Relaxed structures: Pm-3m CsBr(110) on I-42d CuGaS2(110)

3 cells of CsBr(110) on 2 of CuGaS2(110), with [1-11] along [1-10]; the film is strained by +1.4% and +0.0% in the plane and −0.4% along its normal. The learned potential PET-MAD placed the film on the substrate, for up to three pairs of terminations. DFT then relaxed up to 6 Å on each side of the interface, with the rest of the substrate held and the rest of the film rigid, and the same atoms of each slab alone.

The interface (18 Br, 18 Cs, 24 Cu, 24 Ga and 48 S atoms), relaxed in r2SCAN+rVV10:
132
Lattice="4.3727 6.0972 0 -8.5019 6.0972 0 0 0 53.76" pbc="T T F"
S -3.189 2.337 7.242
S -5.254 8.434 7.242
S -7.486 5.406 7.566
S -1.048 5.406 7.566
Cu -1.369 3.237 8.096
Ga -5.573 6.471 8.087
Ga 0.864 6.471 8.087
Cu -3.434 9.334 8.096
Cu -6.149 8.968 9.264
Cu 0.289 8.968 9.264
S -4.242 5.25 9.442
S 2.195 5.25 9.442
Ga -2.126 6.092 9.439
Ga 4.312 6.092 9.439
S 0.088 2.283 9.474
S -1.976 8.38 9.474
S -3.174 2.287 11.308
Ga -1.013 3.061 11.318
S -7.455 5.346 11.325
S -1.018 5.346 11.325
Cu -5.294 6.093 11.303
Cu 1.143 6.093 11.303
S -5.239 8.384 11.308
Ga -3.078 9.158 11.318
Cu 0 0 13.194
S 0.029 2.285 13.196
Ga -4.251 3.049 13.194
Ga 2.186 3.049 13.194
S -4.22 5.337 13.192
S 2.218 5.337 13.192
Cu -2.065 6.097 13.194
S -2.035 8.382 13.196
S -3.187 2.288 15.072
Cu -1.032 3.049 15.07
S -1.003 5.334 15.068
Ga -5.283 6.097 15.07
Ga 1.154 6.097 15.07
S -5.252 8.385 15.072
Cu -3.097 9.146 15.07
S -3.067 11.431 15.068
Ga 0 0 16.946
S 0.031 2.288 16.944
Cu -4.251 3.049 16.946
Cu 2.186 3.049 16.946
S -4.221 5.334 16.948
S 2.216 5.334 16.948
Ga -2.065 6.097 16.946
S -2.033 8.385 16.944
Ga -1.032 3.049 18.822
S -7.438 5.337 18.823
S -1.001 5.337 18.823
Cu -5.283 6.097 18.822
Cu 1.154 6.097 18.822
S -5.254 8.382 18.82
S 1.183 8.382 18.82
Ga -3.097 9.146 18.822
Cu 0 0 20.697
S 0.029 2.285 20.699
Ga -4.251 3.049 20.697
Ga 2.186 3.049 20.697
S -4.22 5.337 20.696
S 2.218 5.337 20.696
Cu -2.065 6.097 20.697
S -2.035 8.382 20.699
S -3.187 2.288 22.575
Cu -1.032 3.049 22.573
S -1.003 5.334 22.571
Ga -5.283 6.097 22.573
Ga 1.154 6.097 22.573
S -5.252 8.385 22.575
Cu -3.097 9.146 22.573
S -3.067 11.431 22.571
Ga 0.005 0.013 24.438
S 0.015 2.296 24.445
Cu 2.169 3.046 24.447
Ga -2.064 6.106 24.435
S -2.036 8.395 24.439
S -4.218 5.332 24.466
S 2.226 5.329 24.455
Cu 0.127 9.139 24.475
S -7.405 5.346 26.317
S -0.942 5.335 26.289
S -5.293 8.347 26.321
Ga -3.154 9.146 26.299
Ga -1.031 3.037 26.351
Cu -5.176 6.052 26.448
Cu 1.265 6.056 26.41
S 1.184 8.344 26.354
Cu -2.51 6.247 27.566
Cu 3.931 6.256 27.665
Ga 2.127 3.139 28.128
Ga -0.021 9.178 28.099
S -2.15 8.384 28.188
S -0.021 2.306 28.258
S -4.293 5.279 28.409
S 2.078 5.341 28.404
Br -5.183 8.425 30.17
Cs -6.983 5.245 30.412
Br 0.473 8.287 30.456
Cs -1.583 4.965 30.589
Cs 2.158 5.333 31.735
Br -0.062 2.08 31.865
Br -4.203 5.218 34.244
Cs -6.338 8.106 34.445
Cs -2.01 8.266 34.363
Cs -2.143 2.287 34.533
Br 0.017 5.325 34.487
Br -4.132 11.124 34.468
Br 0.013 2.146 37.427
Cs -6.384 5.195 37.427
Cs -2.092 5.195 37.427
Cs 2.199 5.195 37.427
Br -4.197 8.243 37.427
Br 0.094 8.243 37.427
Cs -2.133 2.146 40.434
Br -4.238 5.195 40.434
Br 0.054 5.195 40.434
Cs -6.343 8.243 40.434
Cs -2.051 8.243 40.434
Br -4.157 11.292 40.434
Br 0.012 2.14 43.456
Cs -6.38 5.209 43.451
Cs -2.088 5.209 43.451
Cs 2.203 5.209 43.451
Br -4.198 8.237 43.456
Br 0.093 8.237 43.456
Cs -2.131 2.147 46.447
Cs -6.342 8.244 46.447
Cs -2.05 8.244 46.447
Br -4.239 5.192 46.46
Br 0.052 5.192 46.46
Br -4.158 11.289 46.46

The strained slab of Pm-3m CsBr(110) alone (18 Br and 18 Cs atoms), relaxed in r2SCAN+rVV10:
36
Lattice="4.3727 6.0972 0 -8.5019 6.0972 0 0 0 28.8" pbc="T T F"
Br 0.025 2.121 6.856
Cs -6.369 5.179 6.867
Cs -2.069 5.187 6.871
Cs 2.217 5.179 6.873
Br -4.188 8.222 6.857
Br 0.106 8.226 6.856
Cs -2.127 2.128 9.877
Br -4.232 5.173 9.862
Br 0.061 5.176 9.858
Cs -6.337 8.223 9.882
Cs -2.05 8.222 9.879
Br -4.148 11.27 9.867
Br 0.021 2.136 12.911
Cs -6.376 5.184 12.911
Cs -2.084 5.184 12.911
Cs 2.207 5.184 12.911
Br -4.19 8.233 12.911
Br 0.102 8.233 12.911
Cs -2.125 2.136 15.918
Br -4.23 5.184 15.918
Br 0.061 5.184 15.918
Cs -6.335 8.233 15.918
Cs -2.044 8.233 15.918
Br -4.149 11.282 15.918
Br 0.02 2.129 18.94
Cs -6.372 5.198 18.935
Cs -2.081 5.198 18.935
Cs 2.211 5.198 18.935
Br -4.191 8.227 18.94
Br 0.101 8.227 18.94
Cs -2.123 2.136 21.931
Br -4.232 5.181 21.944
Br 0.06 5.181 21.944
Cs -6.334 8.233 21.931
Cs -2.042 8.233 21.931
Br -4.15 11.279 21.944
